Relaxed structures: Cr on InAs(110)

The contact is strained to fit the semiconductor's face, in one or more orientations, and the learned potential PET-MAD chose the terminations. DFT then relaxed each cell, with the semiconductor's middle held.

A periodic cell with two interfaces (As24Cr60In20), relaxed in r2SCAN:
104
Lattice="4.319 6.1079 0 -4.319 6.1079 0 -0.7704 -2.8366 35.8575" pbc="T T T"
In 0 0 1.08
In 0 6.108 1.08
As -2.16 7.635 1.08
As 2.16 7.635 1.08
In -2.16 3.054 3.239
In 2.159 3.054 3.239
As 0 4.581 3.239
As 0 10.689 3.239
In 0 0 5.399
In 0 6.108 5.399
As -2.16 7.635 5.399
As 2.16 7.635 5.399
In -2.162 3.214 7.483
As 0.106 4.569 7.538
As -0.112 10.676 7.536
In 2.155 2.866 7.702
In -0.485 0.099 9.568
In 0.473 6.213 9.568
As -2.167 7.279 9.923
As -2.164 2.499 10.064
Cr 2.155 6.494 11.774
As 0.516 4.393 11.881
As -0.527 10.499 11.882
Cr -0.748 2.292 12.001
Cr -2.163 4.401 11.991
Cr -3.533 6.536 11.967
Cr -0.799 6.533 11.966
Cr 0.734 8.394 11.999
Cr -2.166 8.561 11.987
Cr -0.728 0.285 13.846
Cr 0.719 6.392 13.847
Cr -2.163 2.317 13.888
Cr 0.724 2.399 13.914
Cr -3.546 4.407 13.933
Cr -0.783 4.408 13.934
Cr 2.155 4.425 13.901
Cr -2.164 6.477 13.911
Cr -0.732 8.506 13.911
Cr 0.708 0.34 15.872
Cr -0.725 2.35 15.862
Cr 2.155 2.376 15.894
Cr -2.164 4.4 15.864
Cr 0.72 4.412 15.885
Cr 3.587 4.412 15.884
Cr -0.721 6.449 15.867
Cr 2.154 6.439 15.88
Cr 0.714 8.459 15.868
Cr -0.73 0.338 17.848
Cr -2.169 2.378 17.846
Cr 0.718 2.372 17.848
Cr 2.155 4.404 17.844
Cr -2.166 6.433 17.844
Cr 0.72 6.44 17.849
Cr -0.728 8.47 17.84
Cr -3.609 4.398 17.857
Cr -0.722 4.397 17.852
Cr 0.717 0.328 19.817
Cr -0.726 2.358 19.838
Cr 2.149 2.362 19.811
Cr -2.163 4.42 19.831
Cr 0.707 4.419 19.831
Cr 3.595 4.4 19.802
Cr -0.726 6.441 19.831
Cr 2.15 6.434 19.815
Cr 0.717 8.466 19.813
Cr -2.173 2.374 21.739
Cr 0.72 2.373 21.74
Cr -0.728 0.3 21.819
Cr -3.565 4.391 21.777
Cr -0.727 4.411 21.837
Cr 2.113 4.393 21.78
Cr -2.162 6.447 21.827
Cr 0.708 6.446 21.83
Cr -0.725 8.481 21.795
Cr -0.728 2.362 23.644
Cr 0.747 0.415 23.737
Cr 2.219 2.346 23.734
Cr 2.118 6.525 23.739
Cr 0.644 8.46 23.732
Cr -2.211 4.384 23.768
Cr 0.754 4.38 23.764
As 3.593 4.52 23.815
Cr -0.726 6.399 23.819
As -2.109 2.357 25.589
As 0.655 2.355 25.589
As -0.729 8.065 25.802
In -2.488 5.775 26.074
In 1.021 5.773 26.072
In -0.767 3.064 28.152
In -0.76 9.372 28.24
As -2.867 4.72 28.405
As 1.341 4.712 28.406
As -0.77 1.744 30.459
In -2.93 6.325 30.459
In 1.389 6.325 30.459
As -0.77 7.852 30.459
In -0.77 3.271 32.618
As -2.93 4.798 32.618
As 1.389 4.798 32.618
In -0.77 9.379 32.618
As -0.77 1.744 34.778
In -2.93 6.325 34.778
In 1.389 6.325 34.778
As -0.77 7.852 34.778

A periodic cell with two interfaces (As24Cr62In20), relaxed in r2SCAN:
106
Lattice="4.319 6.1079 0 -4.319 6.1079 0 -2.8331 -0.8454 36.071" pbc="T T T"
In -4.319 6.108 1.08
In 0 6.108 1.08
As -2.16 7.635 1.08
As 2.16 7.635 1.08
In -2.16 3.054 3.239
As 0 4.581 3.239
In -2.16 9.162 3.239
As 0 10.689 3.239
In -4.319 6.108 5.399
In 0 6.108 5.399
As -2.16 7.635 5.399
As 2.16 7.635 5.399
As -0.089 4.523 7.497
As 0.036 10.703 7.487
In -2.229 2.968 7.57
In -2.16 9.243 7.574
In -3.638 5.391 9.907
In -0.666 5.485 9.868
As 0.237 2.066 10.224
As -2.711 2.53 10.323
As 2.115 5.786 10.303
As -1.491 8.852 10.259
Cr -0.86 3.179 12.133
Cr -1.353 10.599 12.131
Cr -3.265 3.867 12.229
Cr 0.572 5.19 12.23
Cr -1.867 5.883 12.208
Cr -4.286 6.595 12.201
Cr 1.965 7.242 12.246
Cr -0.39 7.887 12.176
Cr -2.816 8.578 12.259
Cr -0.422 1.826 14.136
Cr 1.039 3.846 14.137
Cr -1.377 4.538 14.131
Cr 0.076 6.542 14.139
Cr -2.33 7.23 14.136
Cr -0.865 9.242 14.135
Cr -2.806 2.51 14.161
Cr -3.786 5.209 14.152
Cr 2.478 5.866 14.167
Cr -2.327 1.125 16.109
Cr -0.888 3.171 16.106
Cr -3.292 3.847 16.105
Cr 0.543 5.199 16.111
Cr -1.85 5.875 16.113
Cr -4.245 6.564 16.111
Cr -0.409 7.914 16.102
Cr -2.807 8.592 16.111
Cr -1.371 10.629 16.113
Cr -0.411 1.807 18.079
Cr -2.805 2.479 18.083
Cr 1.028 3.839 18.087
Cr -1.374 4.522 18.082
Cr -3.771 5.201 18.082
Cr 2.464 5.875 18.077
Cr 0.073 6.557 18.082
Cr -2.327 7.244 18.086
Cr -0.889 9.276 18.085
Cr -2.331 1.134 20.044
Cr -3.292 3.843 20.05
Cr -1.841 5.885 20.041
Cr -4.254 6.564 20.033
Cr -1.383 10.621 20.048
Cr -0.882 3.165 20.061
Cr 0.552 5.2 20.061
Cr -0.419 7.908 20.061
Cr -2.815 8.597 20.051
Cr -3.736 5.172 21.937
Cr -1.839 -0.242 22.029
Cr -0.415 1.85 22.016
Cr -2.806 2.481 22.025
Cr -1.363 4.536 22.026
Cr 0.065 6.559 22.009
Cr -2.362 7.242 22.044
Cr -0.916 9.253 22.017
Cr 1.026 3.852 22.067
Cr -2.345 1.107 23.938
Cr -3.343 3.89 23.946
Cr -1.775 5.857 23.949
Cr -0.372 7.932 23.911
Cr -1.291 10.598 23.912
Cr -0.911 3.19 23.981
Cr 0.496 5.247 24.013
As -4.21 6.495 23.974
Cr -2.856 8.647 24.14
As -3.26 2.221 25.843
As -2.526 10.605 25.902
As -1.877 4.516 25.97
In -1.548 7.535 26.252
In -0.249 2.154 26.379
In -2.811 5.165 28.499
In 1.484 5.304 28.465
As -4.935 6.777 28.515
As -0.729 6.755 28.612
In -0.674 2.209 30.672
As -2.833 3.736 30.672
In -0.674 8.316 30.672
As -2.833 9.843 30.672
In -2.833 5.262 32.832
In 1.486 5.262 32.832
As -4.993 6.789 32.832
As -0.674 6.789 32.832
In -0.674 2.209 34.991
As -2.833 3.736 34.991
In -0.674 8.317 34.991
As -2.833 9.843 34.991

A periodic cell with two interfaces (As36Cr92In30), relaxed in r2SCAN:
158
Lattice="0 6.1079 0 -12.9569 0 0 1.0981 0.4649 36.1133" pbc="T T T"
As -10.797 1.527 1.08
As -6.478 1.527 1.08
As -2.159 1.527 1.08
In -8.638 6.108 1.08
In -4.319 6.108 1.08
In 0 6.108 1.08
In -10.797 3.054 3.239
In -6.478 3.054 3.239
In -2.159 3.054 3.239
As -8.638 4.581 3.239
As -4.319 4.581 3.239
As 0 4.581 3.239
As -10.797 1.527 5.399
As -6.478 1.527 5.399
As -2.159 1.527 5.399
In -8.638 6.108 5.399
In -4.319 6.108 5.399
In 0 6.108 5.399
As -0.112 4.509 7.432
As -4.303 4.369 7.461
As -8.559 4.596 7.497
In -2.15 2.827 7.637
In -10.798 3.168 7.605
In -6.505 2.913 7.687
In -8.776 5.812 9.791
In -3.773 4.954 9.905
In -0.576 5.19 9.886
As -7.352 2.158 10.231
As -4.485 1.637 10.285
As -1.567 2.2 10.301
As -10.937 3.956 10.351
Cr -1.222 0.333 12.144
Cr -2.122 4.257 12.141
As -11.396 0.778 12.161
Cr -8.685 1.217 12.186
Cr -5.918 1.664 12.244
Cr -3.089 2.104 12.203
Cr -7.756 3.4 12.23
Cr -4.892 3.765 12.21
Cr -9.589 5.074 12.222
As -6.71 5.507 12.17
Cr -4.094 6.045 12.22
Cr -0.251 2.585 12.281
Cr -12.335 4.694 12.283
Cr -10.402 2.89 12.359
Cr -3.534 4.041 14.143
Cr -2.612 6.248 14.143
Cr 0.13 0.552 14.233
Cr -7.265 1.402 14.185
Cr -4.465 1.866 14.233
Cr -1.675 2.313 14.189
Cr -11.862 2.715 14.238
Cr -9.079 3.157 14.24
Cr -6.308 3.622 14.187
Cr -0.789 4.498 14.191
Cr -10.958 4.917 14.222
Cr -8.189 5.336 14.231
Cr -5.359 5.796 14.241
Cr -10.003 0.958 14.26
Cr -1.232 0.335 16.198
Cr -11.414 0.757 16.218
Cr -8.637 1.194 16.228
Cr -5.856 1.656 16.194
Cr -3.082 2.084 16.192
Cr -0.316 2.52 16.21
Cr -10.485 2.953 16.22
Cr -7.7 3.366 16.202
Cr -4.924 3.822 16.207
Cr -2.155 4.273 16.183
Cr -12.332 4.684 16.218
Cr -9.54 5.116 16.222
Cr -6.775 5.573 16.211
Cr -3.994 6.001 16.185
Cr 0.157 0.554 18.22
Cr -10.017 0.968 18.202
Cr -7.245 1.426 18.204
Cr -4.463 1.847 18.201
Cr -1.696 2.309 18.2
Cr -11.87 2.707 18.213
Cr -9.087 3.166 18.211
Cr -6.31 3.608 18.199
Cr -3.54 4.056 18.208
Cr -0.776 4.468 18.215
Cr -10.956 4.907 18.214
Cr -8.171 5.335 18.205
Cr -5.394 5.799 18.197
Cr -2.61 6.221 18.211
Cr -1.236 0.328 20.209
Cr -11.409 0.733 20.221
Cr -8.633 1.195 20.193
Cr -5.855 1.664 20.192
Cr -3.075 2.09 20.21
Cr -0.308 2.508 20.224
Cr -10.48 2.93 20.189
Cr -7.71 3.371 20.207
Cr -4.926 3.837 20.185
Cr -2.151 4.265 20.237
Cr -12.325 4.666 20.196
Cr -9.551 5.136 20.216
Cr -6.781 5.578 20.19
Cr -3.995 6.002 20.235
Cr 0.193 0.466 22.158
Cr -10.011 0.989 22.239
Cr -7.257 1.413 22.22
Cr -4.497 1.894 22.158
Cr -1.698 2.277 22.218
Cr -11.868 2.709 22.181
Cr -9.082 3.168 22.185
Cr -6.341 3.656 22.195
Cr -0.777 4.49 22.246
Cr -10.93 4.857 22.222
Cr -8.179 5.332 22.183
Cr -5.401 5.785 22.152
Cr -3.544 4.04 22.255
Cr -2.626 6.256 22.264
Cr -5.848 1.698 24.045
Cr -0.191 2.419 24.025
Cr -11.428 0.7 24.188
Cr -8.607 1.192 24.155
Cr -5.019 3.894 24.17
Cr -2.221 4.269 24.238
Cr 0.725 4.545 24.24
Cr -9.533 5.108 24.23
Cr -4.166 6.07 24.163
As -3.289 2.14 24.33
As -10.427 2.843 24.297
Cr -7.817 3.41 24.276
As -6.797 5.625 24.295
As -0.965 6.29 24.349
As -3.677 4.82 26.221
As -11.155 5.505 26.235
In -0.796 3.502 26.428
In -6.057 2.997 26.484
In -8.689 4.318 26.834
As -9.638 2.245 28.448
In -3.325 6.457 28.404
As -1.104 1.957 28.527
In -7.762 6.446 28.493
In -11.734 0.644 28.591
As -5.522 1.79 28.688
In -9.699 3.519 30.715
In -5.38 3.519 30.715
In -1.061 3.519 30.715
As -11.859 5.046 30.715
As -7.54 5.046 30.715
As -3.221 5.046 30.715
In -11.859 0.465 32.874
In -7.54 0.465 32.874
In -3.221 0.465 32.874
As -9.699 1.992 32.874
As -5.38 1.992 32.874
As -1.061 1.992 32.874
In -9.699 3.519 35.034
In -5.38 3.519 35.034
In -1.061 3.519 35.034
As -11.859 5.046 35.034
As -7.54 5.046 35.034
As -3.221 5.046 35.034
